Relaxed structures from a DFT study of interstitial H near the interface of Al2O3 on As-terminated In0.5Ga0.5As(001)

They can include metastable forms and reference structures, such as a clean host or a free molecule. Learned potentials proposed many of the starting structures, and made any amorphous part.

A periodic cell (Al58As56Ga24H5In24O81, charge -1), relaxed in r2SCAN:
248
Lattice="11.849 0 0 0 11.7451 0 -0.5169 -0.4714 31.2563" pbc="T T T"
As 7.851 2.429 0.077
As 0.977 0.703 0.234
As 4.175 4.65 0.167
As 8.14 7.632 0.272
As 10.698 4.768 0.41
H 5.285 5.668 0.383
As 0.707 6.436 0.541
As 3.535 9.29 0.607
As 9.575 9.604 0.705
In 11.754 2.643 1.643
In 5.838 8.642 1.605
Ga 2.676 11.38 1.603
Ga 8.127 11.611 1.64
In 5.747 2.905 1.785
Ga 2.66 5.614 1.9
Ga 9.045 5.862 1.873
In 11.672 8.549 1.901
As 4.17 1.181 3.038
As 9.976 1.234 3.062
As 7.435 4.37 3.185
As 4.189 7.11 3.186
As 1.464 3.998 3.299
As 1.405 10.063 3.311
As 7.338 9.907 3.354
As 10.18 7.17 3.559
Ga 8.757 2.72 4.592
In 5.742 11.499 4.643
In 11.554 11.576 4.622
Ga 2.882 2.603 4.694
In 5.728 5.666 4.727
Ga 2.815 8.563 4.684
In 11.766 5.522 4.784
Ga 8.668 8.55 4.89
As 1.434 1.177 6.136
As 7.352 1.265 6.097
As 4.191 4.111 6.18
As 10.058 4.135 6.196
As 1.475 7.094 6.184
As 4.146 10.063 6.166
As 10.076 10.086 6.217
As 7.305 7.07 6.288
In 11.712 2.677 7.606
Ga 2.818 5.615 7.613
In 11.693 8.577 7.63
Ga 2.778 11.494 7.639
Ga 8.703 11.565 7.608
In 5.792 2.674 7.653
Ga 8.704 5.611 7.676
In 5.733 8.62 7.676
As 4.158 1.221 9.119
As 10.084 1.247 9.09
As 1.429 4.184 9.088
As 4.143 7.094 9.099
As 10.067 7.123 9.114
As 1.433 10.036 9.132
As 7.355 10.107 9.11
As 7.343 4.171 9.154
Ga 2.798 2.728 10.541
Ga 8.746 2.718 10.553
In 11.649 5.626 10.56
In 5.72 5.655 10.592
Ga 2.786 8.536 10.569
Ga 8.711 8.633 10.567
In -0.175 11.53 10.559
In 5.772 11.538 10.62
As 1.398 1.313 12.006
As 1.378 7.092 12.035
As 7.315 7.16 12.022
As 4.192 9.982 12.017
As 7.379 1.328 12.054
As 10.09 4.136 12.07
As 4.133 4.171 12.078
As 10.088 10.098 12.061
Ga 2.803 11.528 13.317
Ga 8.671 5.651 13.409
Ga 8.779 -0.086 13.498
Ga 2.688 5.6 13.503
In -0.175 8.596 13.513
In -0.149 2.724 13.615
In 5.807 2.782 13.567
In 5.766 8.576 13.613
As 4.144 1.197 14.805
As 1.428 10.199 14.833
As 9.974 7.093 14.876
As 7.427 10.218 14.906
As 4.014 7.053 14.956
As 7.324 4.372 15.065
As 10.137 1.287 15.166
As 1.399 4.186 15.165
Ga 8.796 8.732 16.324
Ga 2.856 8.81 16.275
Ga 2.784 2.459 16.43
In 5.637 11.495 16.372
Ga 8.704 2.887 16.465
In 11.535 5.746 16.474
In 5.538 5.674 16.598
In -0.084 11.463 16.637
As 0.76 7.929 17.515
As 6.58 7.951 17.51
H 8.421 0.298 17.756
As 2.123 0.534 17.815
As 7.316 1.338 17.774
As 4.554 3.468 17.791
As 10.647 9.413 17.946
As 4.655 9.57 17.866
As 9.965 4.517 18.233
H 1.08 7.624 18.966
Al 2.991 4.004 19.426
O 9.63 -0.218 19.732
O 1.393 4.72 19.724
Al -0.178 3.794 19.84
O 6.87 5.938 19.819
Al 8.626 5.752 19.944
Al 6.914 7.894 19.898
O -0.002 2.007 19.952
Al 1.568 1.1 20.082
Al 7.477 1.784 20.191
O 6.944 9.672 20.164
O 4.553 0.422 20.295
O 8.766 7.526 20.391
Al 10.413 1.083 20.492
O 9.147 2.368 20.509
O 3.812 5.229 20.527
Al 8.346 10.711 20.507
O 2.726 2.551 20.644
Al 5.648 10.889 20.63
Al 4.509 2.05 20.69
O 6.125 2.857 20.683
Al 5.466 5.805 20.866
O 7.154 0.212 20.968
Al 2.12 5.909 21.01
O 5.454 7.573 21.08
O 1.134 -0.059 21.296
O 2.632 7.584 21.386
O 11.142 3.931 21.561
O 8.745 5.008 21.573
O 0.38 6.458 21.572
Al 9.848 8.289 21.644
O -0.31 8.953 21.84
O 9.122 9.906 21.876
Al 9.343 3.376 21.993
Al 4.139 8.386 21.993
O 4.747 10.1 22.009
O 10.499 0.768 22.269
O 4.416 2.73 22.45
Al 6.183 3.382 22.437
O 6.243 5.188 22.388
Al 1.082 7.915 22.374
Al 0.64 10.462 22.379
O 1.98 4.82 22.46
O 7.801 2.604 22.62
Al 0.183 5.05 22.599
Al 2.703 3.246 22.69
Al 7.936 5.952 22.884
O 9.277 7.222 22.98
O 1.934 9.46 23.019
Al 9.725 10.87 23.229
Al 11.409 1.879 23.318
O 1.228 2.476 23.271
O 10.109 3.045 23.644
Al 4.799 11.045 23.573
O 5.89 0.82 23.715
O 4.097 7.789 23.695
O 11.4 10.77 23.832
O 8.47 0.06 24.009
Al 7.484 1.523 23.98
O 3.534 0.581 24.086
O 1.235 7.352 24.065
O 7.079 7.078 24.234
O 6.112 3.231 24.281
O 8.333 4.907 24.332
O 11.435 5.236 24.28
Al 4.627 2.019 24.392
O 6.138 10.089 24.383
O 9.042 9.478 24.529
O 3.206 3.364 24.564
Al 8.802 7.754 24.629
Al 2.577 8.632 24.552
Al 5.374 7.246 24.771
O 3.765 10.037 24.837
Al 9.964 4.342 24.867
O -0.036 1.452 24.997
Al 6.676 4.737 25.037
Al 7.719 10.502 24.992
Al 1.514 2.461 25.173
O 5.088 5.54 25.227
Al 0.818 6.129 25.299
Al -0.139 -0.231 25.408
Al 3.016 -0.225 25.647
O 7.903 1.739 25.757
Al 3.583 4.671 25.77
O 2.48 5.973 25.911
O 1.358 10.804 25.921
O 9.561 7.026 25.975
Al 5.311 9.917 25.999
O 2.445 1.375 26.242
O 4.916 2.076 26.213
O 0.967 3.771 26.187
O 5.315 8.156 26.289
O 2.234 8.506 26.305
O 9.872 3.512 26.415
O 10.304 0.095 26.479
Al 9.52 1.73 26.577
O 7.106 10.305 26.626
Al 6.546 2.442 26.668
O 6.847 4.199 26.677
O 0.302 6.779 26.865
O 4.415 11.205 26.858
Al 10.603 7.6 27.249
O 11.145 9.31 27.264
Al 1.141 9.625 27.338
O 3.438 3.918 27.415
Al 3.475 2.102 27.505
Al 2.14 7.049 27.46
Al 1.124 3.734 27.936
Al 5.212 7.689 28.027
Al 10.617 10.882 28.005
O 3.834 6.604 28.22
O 9.362 2.012 28.34
O 6.867 2.102 28.318
Al 9.704 3.781 28.271
Al 6.777 4.953 28.271
Al 7.688 10.091 28.307
O 6.612 6.68 28.375
O 8.426 8.545 28.421
O 0.468 11.199 28.353
Al 4.753 -0.427 28.632
O 1.83 2.184 28.582
O 11.368 4.162 28.647
O 1.788 8.52 28.647
O 8.482 4.995 28.701
O 1.682 5.376 28.68
O 4.729 9.243 28.739
O 9.041 11.208 28.729
O 10.378 6.814 28.848
O 4.44 1.429 28.861
Al 3.617 4.967 28.944
O 6.547 11.284 29.028
Al 7.972 0.922 29.149
O 5.393 4.23 29.076
Al 8.463 6.923 29.118
O 2.99 11.102 29.18
Al 1.554 0.517 29.354
Al -0.078 5.76 29.393
Al 5.646 2.511 29.598
Al 3.089 9.334 29.576
H 9.545 9.297 30.54
H 7.555 3.439 30.843

A periodic cell (Al58As56Ga24H5In24O81, charge -1), relaxed in r2SCAN:
248
Lattice="11.849 0 0 0 11.7451 0 -0.5169 -0.4714 31.2563" pbc="T T T"
As 0.891 0.724 0.23
As 8.068 7.757 0.249
As 4.137 4.816 0.255
As 10.572 4.899 0.432
As 7.557 2.035 0.464
H 5.263 5.816 0.46
As 0.59 6.558 0.539
As 9.506 9.745 0.643
As 3.37 9.352 0.686
In 11.707 2.766 1.524
In 5.72 8.732 1.553
Ga 2.602 11.506 1.638
Ga 8.356 0.033 1.732
In 5.559 2.975 1.782
Ga 2.569 5.791 1.905
Ga 8.919 5.971 1.908
In 11.597 8.685 1.9
As 3.976 1.349 3.111
As 9.969 1.419 3.082
As 7.266 4.496 3.177
As 4.115 7.242 3.232
As 7.163 10.182 3.233
As 1.349 4.141 3.269
As 1.317 10.183 3.329
As 10.063 7.34 3.536
Ga 8.604 2.895 4.559
In 11.489 -0.058 4.653
In 5.58 -0.043 4.656
Ga 2.724 2.76 4.718
Ga 2.728 8.687 4.7
In 11.658 5.673 4.751
In 5.645 5.792 4.76
Ga 8.572 8.792 4.792
As 7.263 1.4 6.083
As 1.314 1.328 6.163
As 4.085 4.239 6.184
As 9.958 4.272 6.158
As 1.38 7.209 6.176
As 7.223 7.288 6.221
As 4.054 10.193 6.17
As 9.971 10.229 6.21
Ga 8.604 -0.044 7.605
In 5.698 2.805 7.641
In 11.589 2.824 7.614
Ga 2.726 5.733 7.612
Ga 8.616 5.788 7.608
In 11.597 8.694 7.608
Ga 2.683 11.626 7.634
In 5.646 8.759 7.679
As 4.08 1.337 9.105
As 9.993 1.365 9.084
As 1.347 4.297 9.081
As 7.27 4.319 9.099
As 4.067 7.205 9.08
As 9.985 7.238 9.092
As 1.343 10.15 9.107
As 7.277 10.229 9.107
In 11.595 -0.103 10.546
Ga 2.722 2.834 10.531
Ga 8.66 2.851 10.52
In 11.568 5.736 10.541
Ga 2.706 8.645 10.541
In 5.693 -0.09 10.61
In 5.648 5.765 10.575
Ga 8.634 8.739 10.555
As 1.335 1.404 11.99
As 7.317 1.437 12.023
As 10.026 4.232 12.042
As 1.312 7.188 12.002
As 7.256 7.25 12.009
As 4.126 10.073 11.982
As 10.024 10.188 12.043
As 4.077 4.264 12.058
Ga 2.744 -0.138 13.293
Ga 8.616 5.731 13.395
Ga 8.711 0.005 13.472
Ga 2.627 5.695 13.471
In 11.61 8.672 13.494
In -0.213 2.817 13.592
In 5.755 2.872 13.555
In 5.704 8.674 13.584
As 4.109 1.257 14.767
As 1.381 10.258 14.799
As 3.96 7.147 14.915
As 9.928 7.157 14.864
As 7.372 10.297 14.884
As 10.084 1.359 15.132
As 1.353 4.269 15.125
As 7.293 4.441 15.052
Ga 8.741 8.797 16.297
Ga 2.817 8.889 16.264
In 5.588 -0.181 16.37
Ga 2.763 2.544 16.378
Ga 8.665 2.939 16.462
In 5.479 5.752 16.537
In 11.5 5.81 16.463
In -0.135 -0.22 16.587
As 0.718 7.998 17.495
As 6.554 7.987 17.493
H 8.401 0.333 17.741
As 2.095 0.574 17.712
As 4.567 3.544 17.683
As 7.294 1.373 17.779
As 10.599 9.482 17.908
As 4.642 9.611 17.859
As 9.999 4.513 18.231
H 1.029 7.694 18.948
Al 3.038 3.931 19.395
O 1.444 4.667 19.732
O 9.658 -0.204 19.756
Al -0.133 3.767 19.828
O 6.909 5.897 19.78
O 0.015 1.986 19.922
Al 8.66 5.715 19.949
Al 6.951 7.853 19.874
Al 1.581 1.06 19.998
Al 7.463 1.76 20.209
O 6.992 9.627 20.167
O 4.561 0.321 20.341
O 8.807 7.492 20.365
Al 10.426 1.108 20.506
O 2.776 2.445 20.484
O 9.134 2.373 20.503
O 3.853 5.144 20.526
Al 8.387 10.682 20.499
O 6.064 2.775 20.72
Al 5.689 10.819 20.654
Al 4.471 1.928 20.797
Al 5.501 5.742 20.824
O 7.18 0.17 20.966
Al 2.192 5.813 21.03
O 5.503 7.512 21.058
O 1.16 -0.105 21.219
O 2.712 7.492 21.409
O 11.176 3.877 21.562
O 8.745 4.99 21.591
O 0.46 6.4 21.564
Al 9.897 8.241 21.621
O -0.246 8.893 21.82
O 9.193 9.871 21.854
Al 9.34 3.361 22
Al 4.215 8.299 22.022
O 4.819 10.013 22.041
O 10.518 0.852 22.295
Al 0.723 10.414 22.319
O 6.226 5.136 22.364
Al 1.157 7.866 22.353
O 4.363 2.653 22.502
Al 6.155 3.337 22.461
O 1.999 4.707 22.495
O 7.801 2.583 22.623
Al 0.208 5.012 22.583
Al 7.88 5.931 22.892
O 9.335 7.156 22.946
Al 2.737 3.21 22.959
O 2.004 9.412 22.995
Al 9.781 10.841 23.202
Al 11.373 1.94 23.396
O 1.262 2.354 23.484
Al 4.871 10.958 23.601
O 5.95 0.747 23.722
O 10.103 3.146 23.669
O 4.169 7.686 23.725
O -0.369 10.794 23.749
O 8.514 0.012 23.964
Al 7.536 1.481 23.977
O 7.125 7.165 24.139
O 1.319 7.318 24.052
O 3.611 0.492 24.16
O 6.101 3.147 24.293
O -0.321 5.224 24.266
O 8.252 4.908 24.365
O 6.215 10.026 24.409
Al 4.72 1.893 24.513
O 9.13 9.442 24.529
Al 8.848 7.724 24.566
Al 2.65 8.561 24.553
O 3.293 3.281 24.719
Al 5.471 7.181 24.803
O 3.833 9.935 24.837
Al 9.953 4.539 24.858
Al 7.803 10.475 25.006
O -0.263 1.475 25.158
Al 6.721 4.514 25.194
Al 1.523 2.367 25.342
O 5.223 5.473 25.339
Al 0.9 6.107 25.269
Al -0.128 -0.328 25.375
Al 3.065 -0.356 25.683
O 8.073 1.719 25.719
O 9.645 6.844 25.835
Al 3.702 4.608 25.895
O 2.526 5.847 25.915
O 1.376 10.71 25.883
Al 5.406 9.844 26.03
O 2.505 1.252 26.31
Al 9.853 1.73 26.308
O 5.099 1.865 26.315
O 0.996 3.64 26.346
O 9.938 3.634 26.329
O 5.425 8.08 26.34
O 2.281 8.391 26.316
O 10.279 -0.119 26.38
O 7.164 10.343 26.629
O 6.884 3.942 26.822
O 0.339 6.65 26.845
Al 6.755 2.148 26.853
O 4.396 11.018 26.912
Al 10.629 7.458 27.169
O 11.17 9.156 27.171
Al 1.153 9.486 27.312
O 3.59 3.778 27.492
Al 2.173 6.894 27.491
Al 3.587 1.955 27.579
Al 10.607 10.711 27.892
O 9.753 1.988 28.079
Al 1.15 3.63 28.075
Al 9.816 3.79 28.124
Al 5.222 7.543 28.062
O 3.896 6.389 28.185
O 8.396 8.459 28.322
Al 7.67 10.051 28.338
O 0.439 11.061 28.315
Al 6.817 4.739 28.409
O 6.608 6.484 28.444
O 7.212 1.774 28.504
O 1.703 8.335 28.649
O 1.904 2.073 28.653
O -0.443 4.121 28.745
O 8.54 4.876 28.722
O 1.723 5.289 28.72
Al 4.695 11.044 28.699
O 9.094 11.112 28.691
O 10.365 6.736 28.78
O 4.525 8.98 28.791
O 4.549 1.201 28.876
Al 3.715 4.799 29.027
Al 8.447 6.862 29.077
Al 8.738 1.052 29.245
O 6.36 10.81 29.151
O 2.903 10.947 29.187
Al 1.51 0.39 29.346
O 5.546 3.871 29.257
Al -0.057 5.752 29.396
Al 2.951 9.176 29.62
Al 5.855 2.072 29.692
H 9.439 9.47 30.476
H 9.507 1.297 30.592

A periodic cell (Al58As56Ga24H5In24O81, charge +1), relaxed in r2SCAN:
248
Lattice="11.849 0 0 0 11.7451 0 -0.5169 -0.4714 31.2563" pbc="T T T"
As 0.862 0.731 0.232
As 4.147 4.738 0.222
As 8.173 7.771 0.239
As 7.97 1.808 0.251
As 10.665 4.838 0.389
H 5.167 5.857 0.424
As 0.679 6.504 0.488
As 3.462 9.375 0.696
As 9.698 9.689 0.659
In 11.809 2.777 1.599
In 5.827 8.728 1.551
Ga 2.632 11.516 1.611
In 5.779 3.035 1.708
Ga 8.662 11.677 1.828
Ga 2.628 5.736 1.925
Ga 9.059 5.963 1.861
In 11.763 8.607 1.923
As 4.154 1.333 2.979
As 7.462 4.451 3.137
As 10.139 1.391 3.174
As 4.212 7.207 3.185
As 7.28 10.169 3.225
As 1.442 4.127 3.312
As 1.43 10.165 3.335
As 10.172 7.3 3.529
In 5.682 -0.059 4.642
Ga 8.73 2.835 4.623
Ga 2.893 2.739 4.681
In 5.748 5.738 4.707
Ga 2.849 8.664 4.697
In 11.635 11.636 4.736
In 11.746 5.655 4.807
Ga 8.678 8.757 4.791
As 7.341 1.374 6.095
As 1.477 1.318 6.152
As 4.204 4.217 6.17
As 10.056 4.241 6.189
As 1.487 7.205 6.176
As 7.317 7.239 6.182
As 4.167 10.173 6.157
As 10.063 10.186 6.226
Ga 8.691 -0.078 7.622
In 11.713 2.789 7.628
Ga 2.823 5.716 7.614
Ga 8.698 5.762 7.629
In 11.694 8.666 7.642
In 5.788 2.784 7.672
In 5.748 8.717 7.67
Ga 2.8 11.601 7.651
As 4.172 1.316 9.124
As 10.084 1.342 9.08
As 1.439 4.288 9.085
As 7.35 4.305 9.115
As 4.155 7.189 9.079
As 10.066 7.214 9.103
As 1.436 10.142 9.112
As 7.357 10.199 9.107
Ga 2.8 2.817 10.549
Ga 8.744 2.83 10.534
In 5.775 -0.123 10.634
In 11.673 -0.126 10.565
In 5.72 5.748 10.597
In 11.645 5.713 10.566
Ga 2.789 8.628 10.555
Ga 8.714 8.72 10.575
As 1.4 1.394 12.001
As 7.388 1.421 12.034
As 1.381 7.184 12.016
As 7.321 7.241 12.02
As 4.194 10.056 12.007
As 10.09 4.218 12.062
As 4.139 4.254 12.073
As 10.096 10.174 12.059
Ga 2.801 -0.15 13.312
Ga 8.669 5.724 13.417
Ga 8.776 -0.009 13.492
Ga 2.685 5.686 13.496
In -0.171 8.664 13.526
In -0.155 2.797 13.614
In 5.808 2.852 13.57
In 5.764 8.646 13.615
As 4.146 1.255 14.792
As 1.441 10.262 14.835
As 9.982 7.151 14.884
As 7.428 10.281 14.898
As 4.014 7.127 14.953
As 1.397 4.261 15.147
As 7.324 4.435 15.066
As 10.136 1.348 15.155
Ga 8.798 8.793 16.325
Ga 2.854 8.868 16.299
In 5.636 -0.193 16.366
Ga 2.788 2.535 16.408
Ga 8.704 2.939 16.466
In 11.537 5.796 16.491
In -0.084 -0.224 16.629
In 5.517 5.722 16.595
As 0.763 7.981 17.523
As 6.594 7.978 17.508
H 8.426 0.338 17.75
As 2.13 0.598 17.79
As 7.317 1.376 17.757
As 4.56 3.506 17.771
As 10.65 9.473 17.946
As 4.692 9.618 17.883
As 9.981 4.515 18.235
H 1.089 7.687 18.974
Al 2.989 3.92 19.448
O 9.6 -0.247 19.773
Al -0.182 3.736 19.835
O 1.395 4.643 19.755
O 6.874 5.878 19.809
O -0.03 1.952 19.95
Al 6.915 7.833 19.896
Al 8.629 5.706 19.965
Al 1.543 1.045 20.076
Al 7.425 1.748 20.179
O 6.939 9.6 20.19
O 4.473 0.339 20.344
O 8.764 7.481 20.397
Al 10.375 1.068 20.509
O 9.094 2.341 20.509
Al 8.309 10.67 20.523
O 3.805 5.133 20.57
Al 5.593 10.796 20.567
O 2.7 2.473 20.709
O 6.056 2.79 20.719
Al 4.465 1.947 20.796
Al 5.463 5.724 20.849
O 7.089 0.164 20.923
Al 2.133 5.807 21.055
O 5.451 7.493 21.064
O 1.098 -0.121 21.279
O 2.641 7.492 21.42
O 11.12 3.851 21.565
O 8.719 4.976 21.608
O 0.398 6.385 21.581
Al 9.83 8.25 21.654
O -0.321 8.887 21.865
O 9.114 9.876 21.895
Al 9.302 3.336 21.995
Al 4.158 8.291 22.001
O 4.741 10.011 21.997
O 10.448 0.8 22.306
O 6.202 5.13 22.398
Al 1.083 7.846 22.379
Al 0.641 10.399 22.37
O 4.387 2.638 22.529
Al 6.142 3.331 22.47
O 1.935 4.676 22.504
O 7.769 2.572 22.645
Al 0.152 4.984 22.581
Al 2.663 3.108 22.768
Al 7.864 5.925 22.902
O 9.286 7.16 22.98
O 1.912 9.39 23.035
Al 9.721 10.886 23.203
Al 11.322 1.873 23.42
O 1.204 2.302 23.459
Al 4.816 10.975 23.538
O 10.058 3.086 23.672
O 4.111 7.68 23.709
O 5.905 0.742 23.772
O 11.405 10.805 23.809
O 8.466 0.037 24.013
Al 7.485 1.505 24.019
O 3.542 0.511 24.105
O 1.275 7.268 24.076
O 7.078 7.133 24.165
O 6.092 3.132 24.328
O -0.386 5.187 24.269
O 8.242 4.898 24.383
O 6.165 10.022 24.363
Al 4.653 1.913 24.48
Al 2.592 8.541 24.542
Al 8.789 7.733 24.594
O 9.054 9.451 24.578
O 3.232 3.264 24.67
Al 9.921 4.451 24.841
Al 5.41 7.159 24.767
O 3.762 9.95 24.769
Al 7.729 10.488 25.008
O -0.318 1.484 25.207
Al 6.691 4.536 25.174
Al 1.53 2.398 25.29
O 5.18 5.462 25.342
Al 0.882 6.005 25.263
Al -0.22 -0.313 25.437
Al 2.976 -0.332 25.608
O 8.032 1.758 25.77
Al 3.656 4.572 25.854
O 2.535 5.869 25.91
O 9.562 6.899 25.9
Al 5.302 9.849 25.921
O 1.307 10.757 25.926
O 2.471 1.274 26.298
O 5.026 1.886 26.331
O 1.006 3.705 26.287
O 5.333 8.109 26.279
O 2.242 8.45 26.325
Al 9.79 1.748 26.39
O 9.909 3.622 26.368
O 10.178 -0.081 26.457
O 7.045 10.392 26.642
Al 6.673 2.197 26.839
O 6.842 3.988 26.834
O 0.33 6.621 26.833
O 4.305 11.013 26.822
Al 10.654 7.484 27.121
O 11.134 9.19 27.145
Al 1.107 9.549 27.341
Al 2.153 6.947 27.416
O 3.582 3.787 27.507
Al 3.557 1.947 27.59
Al 10.476 10.686 27.931
Al 1.136 3.654 28.028
Al 5.178 7.607 27.988
Al 9.803 3.894 28.147
O 9.699 2.09 28.235
O 3.853 6.483 28.169
Al 6.859 4.972 28.282
O 6.672 6.703 28.313
Al 7.59 10.173 28.33
O 0.282 11.094 28.347
O 7.101 1.659 28.444
O 8.423 8.666 28.419
O 1.838 2.08 28.627
O 1.595 8.284 28.649
Al 4.419 10.884 28.559
O -0.436 4.22 28.687
O 8.541 5.007 28.705
O 1.746 5.295 28.702
O 10.38 6.846 28.772
O 4.436 9.02 28.75
O 8.996 11.238 28.783
O 4.42 1.034 28.901
Al 3.603 4.907 28.978
Al 8.496 7.025 29.069
O 2.68 10.834 29.061
O 6.161 10.906 29.14
O 5.497 4.366 29.227
Al 1.391 0.406 29.311
Al 8.64 1.172 29.301
Al -0.014 5.849 29.325
Al 6.011 0.879 29.635
Al 2.828 9.097 29.633
H 5.649 4.156 30.16
H 9.579 9.501 30.493

A periodic cell (Al58As56Ga24H5In24O81, charge +1), relaxed in r2SCAN:
248
Lattice="11.849 0 0 0 11.7451 0 -0.5169 -0.4714 31.2563" pbc="T T T"
As 0.936 0.728 0.202
As 7.696 1.77 0.174
As 4.142 4.69 0.181
As 8.122 7.73 0.251
As 10.662 4.818 0.386
H 5.252 5.707 0.398
As 0.681 6.471 0.469
H 8.505 2.973 0.596
As 3.476 9.34 0.609
As 9.632 9.653 0.663
In 5.788 8.687 1.548
In 0.002 2.748 1.55
Ga 2.637 11.439 1.592
In 5.602 2.977 1.805
Ga 2.627 5.685 1.899
Ga 9.022 5.936 1.85
In 11.734 8.556 1.899
Ga 8.671 11.553 2.002
As 4.065 1.253 3.052
As 10.12 1.405 3.144
As 7.405 4.394 3.107
As 4.184 7.165 3.177
As 1.422 4.098 3.312
As 1.402 10.114 3.309
As 7.209 10.089 3.291
As 10.141 7.263 3.522
Ga 8.681 2.813 4.622
Ga 2.831 2.698 4.713
In 5.712 5.695 4.7
Ga 2.812 8.615 4.688
In 11.606 11.587 4.707
In 5.644 11.653 4.695
In 11.721 5.625 4.798
Ga 8.656 8.694 4.824
As 7.323 1.345 6.105
As 1.417 1.274 6.161
As 4.171 4.178 6.174
As 10.025 4.211 6.178
As 1.458 7.166 6.177
As 7.278 7.182 6.191
As 4.119 10.121 6.166
As 10.04 10.154 6.222
Ga 8.672 -0.112 7.628
In 11.67 2.758 7.633
Ga 2.797 5.681 7.617
Ga 8.672 5.721 7.635
In 11.673 8.633 7.643
In 5.761 2.755 7.678
In 5.716 8.677 7.674
Ga 2.76 11.559 7.656
As 4.142 1.279 9.116
As 10.056 1.309 9.087
As 1.41 4.253 9.08
As 7.326 4.27 9.121
As 4.127 7.152 9.084
As 10.041 7.182 9.098
As 1.406 10.105 9.122
As 7.331 10.164 9.1
Ga 2.777 2.785 10.544
Ga 8.72 2.799 10.541
In 5.753 -0.154 10.63
In 11.651 -0.153 10.572
In 5.699 5.719 10.602
In 11.625 5.686 10.565
Ga 2.767 8.595 10.562
Ga 8.691 8.69 10.572
As 1.383 1.367 11.998
As 7.364 1.391 12.032
As 1.361 7.152 12.018
As 7.302 7.215 12.017
As 4.176 10.027 12.005
As 4.119 4.22 12.067
As 10.074 4.189 12.059
As 10.072 10.145 12.053
Ga 2.788 -0.173 13.31
Ga 8.657 5.7 13.41
Ga 8.759 -0.033 13.491
Ga 2.671 5.654 13.493
In -0.19 8.642 13.521
In -0.165 2.774 13.614
In 5.793 2.829 13.57
In 5.75 8.624 13.617
As 4.133 1.234 14.788
As 1.422 10.242 14.825
As 4.002 7.096 14.944
As 9.965 7.13 14.874
As 7.412 10.263 14.894
As 10.126 1.325 15.149
As 1.387 4.236 15.147
As 7.316 4.413 15.057
Ga 2.845 8.848 16.276
Ga 8.781 8.773 16.317
In 5.62 -0.212 16.369
Ga 2.778 2.507 16.411
Ga 8.699 2.922 16.46
In 11.526 5.78 16.481
In -0.093 -0.243 16.629
In 5.52 5.708 16.589
As 0.752 7.965 17.505
As 6.579 7.971 17.501
H 8.418 0.317 17.724
As 2.124 0.573 17.788
As 7.315 1.359 17.752
As 4.559 3.493 17.761
As 10.637 9.452 17.933
As 4.66 9.596 17.862
As 9.978 4.513 18.229
H 1.077 7.671 18.956
Al 3.002 3.982 19.423
O 9.613 -0.224 19.722
O 1.402 4.693 19.73
Al -0.169 3.771 19.84
O 6.877 5.915 19.809
O 0.001 1.985 19.946
Al 8.633 5.731 19.948
Al 6.919 7.869 19.892
Al 1.576 1.082 20.072
Al 7.471 1.767 20.172
O 6.942 9.643 20.161
O 4.529 0.393 20.289
O 8.771 7.506 20.384
Al 10.406 1.073 20.475
O 9.138 2.357 20.499
O 3.82 5.193 20.539
Al 8.335 10.693 20.496
Al 5.63 10.854 20.595
Al 4.511 2.011 20.716
O 2.739 2.533 20.656
O 6.115 2.833 20.683
O 7.134 0.193 20.939
Al 5.475 5.774 20.86
Al 2.129 5.874 21.018
O 5.458 7.542 21.071
O 1.147 -0.086 21.279
O 2.634 7.55 21.389
O 11.15 3.887 21.571
O 8.748 4.984 21.579
O 0.385 6.421 21.577
Al 9.852 8.272 21.635
O -0.302 8.923 21.829
O 9.13 9.895 21.863
Al 9.34 3.349 21.991
Al 4.145 8.35 21.983
O 4.737 10.068 21.987
O 10.499 0.765 22.258
Al 6.189 3.358 22.437
O 6.246 5.161 22.392
Al 1.082 7.879 22.374
Al 0.658 10.429 22.354
O 4.428 2.686 22.471
O 1.987 4.787 22.475
O 7.802 2.578 22.626
Al 0.188 5.018 22.603
Al 2.713 3.213 22.681
Al 7.936 5.931 22.888
O 9.298 7.19 22.969
O 1.936 9.423 23.018
Al 9.745 10.884 23.191
Al 11.415 1.872 23.308
O 1.247 2.439 23.281
Al 4.802 11.008 23.547
O 5.9 0.773 23.733
O 10.103 3.024 23.652
O 4.109 7.751 23.692
O 11.418 10.763 23.801
O 8.483 0.047 23.998
Al 7.484 1.504 23.991
O 3.54 0.547 24.084
O 1.243 7.314 24.074
O 7.1 7.083 24.212
O 6.125 3.182 24.295
O -0.398 5.196 24.293
O 6.141 10.031 24.343
Al 4.641 1.975 24.398
O 8.325 4.887 24.353
Al 2.591 8.591 24.534
O 9.067 9.46 24.518
O 3.228 3.325 24.583
Al 8.822 7.738 24.604
Al 5.402 7.218 24.755
O 3.773 10 24.823
Al 9.964 4.325 24.865
Al 7.723 10.467 24.937
O -0.043 1.445 25.002
Al 6.687 4.673 25.063
Al 1.533 2.429 25.171
O 5.121 5.513 25.238
Al 0.837 6.082 25.302
Al -0.122 -0.251 25.373
Al 3.023 -0.264 25.633
O 7.914 1.695 25.788
Al 3.615 4.639 25.768
O 2.502 5.933 25.922
O 9.579 6.987 25.948
O 1.362 10.774 25.915
Al 5.319 9.88 25.958
O 2.458 1.335 26.248
O 4.949 2 26.236
O 0.996 3.733 26.205
O 5.331 8.122 26.29
O 2.247 8.471 26.295
O 9.875 3.489 26.418
O 10.328 0.057 26.462
Al 9.558 1.695 26.55
O 7.11 10.284 26.577
Al 6.567 2.375 26.72
O 6.835 4.137 26.715
O 0.322 6.713 26.896
O 4.416 11.145 26.851
Al 10.616 7.562 27.213
O 11.162 9.262 27.241
Al 1.153 9.583 27.315
O 3.524 3.881 27.42
Al 2.173 7.02 27.439
Al 3.506 2.061 27.493
Al 1.116 3.678 27.946
Al 5.225 7.655 28.021
Al 10.636 10.834 27.96
O 3.85 6.566 28.233
Al 7.691 10.049 28.237
O 9.385 1.962 28.334
Al 9.704 3.744 28.256
Al 6.773 4.892 28.302
O 6.904 2.088 28.406
O 6.613 6.624 28.396
O 8.41 8.507 28.392
O 0.474 11.146 28.356
O 1.855 2.151 28.588
O 11.364 4.132 28.65
O 1.791 8.472 28.636
Al 4.755 11.248 28.609
O 8.476 4.94 28.738
O 1.708 5.302 28.688
O 9.059 11.141 28.69
O 10.358 6.786 28.814
O 4.727 9.197 28.762
O 4.456 1.374 28.874
Al 3.619 4.925 28.935
O 6.556 11.23 28.984
Al 8.025 0.848 29.112
Al 8.458 6.888 29.072
O 5.431 4.164 29.184
O 2.99 11.065 29.172
Al 1.56 0.48 29.321
Al -0.06 5.761 29.3
Al 5.642 2.43 29.637
Al 3.077 9.299 29.561
H 9.443 9.546 30.5
